Relaxed surfaces of SmPrAl2O6 (R32)

Miller indices refer to the conventional cell with roughly a = 5.3 Å, c = 12.9 Å. A slab's termination, or an adsorbate's site, needn't be the most stable one. Unless it was free, the lattice is the bulk crystal's, which may come from another functional.

A (11-20) slab (8 Al, 24 O, 4 Pr and 4 Sm atoms), relaxed in r2SCAN with the first 16 atoms held:
40
Lattice="5.2864 0 0 -0.0881 7.5067 0 0 0 25.9477" pbc="T T F"
O 2.599 3.753 11.331
Sm 0 0 11.629
Al 2.62 1.875 11.629
Pr -0.044 3.753 11.629
Al 2.579 5.631 11.629
O 2.643 0 11.877
O 1.175 2.051 12.837
O 4.024 5.455 12.837
O 3.793 2.086 13.11
O 1.406 5.42 13.11
O 0 0 13.996
Pr 2.643 0 14.294
Al -0.02 1.878 14.294
Sm 2.599 3.753 14.294
Al 5.219 5.629 14.294
O -0.044 3.753 14.542
O 3.584 1.978 7.968
O 1.614 5.528 7.968
O 0 0 8.726
Pr 2.643 0 8.817
Al 5.051 1.845 9.033
Sm 2.599 3.753 8.965
Al 0.148 5.661 9.033
O -0.044 3.753 9.088
O 1.428 1.753 10.03
O 3.77 5.754 10.03
O 4.124 1.703 10.573
O 1.074 5.803 10.573
O 1.471 1.771 15.365
O 3.727 5.736 15.365
O 4.087 1.721 15.901
O 1.112 5.786 15.901
O 2.599 3.753 16.849
Al 2.405 1.826 16.897
Al 2.793 5.68 16.897
Pr -0.044 3.753 16.989
Sm 0 0 17.083
O 2.643 0 17.16
O 0.941 1.88 17.973
O 4.258 5.626 17.973
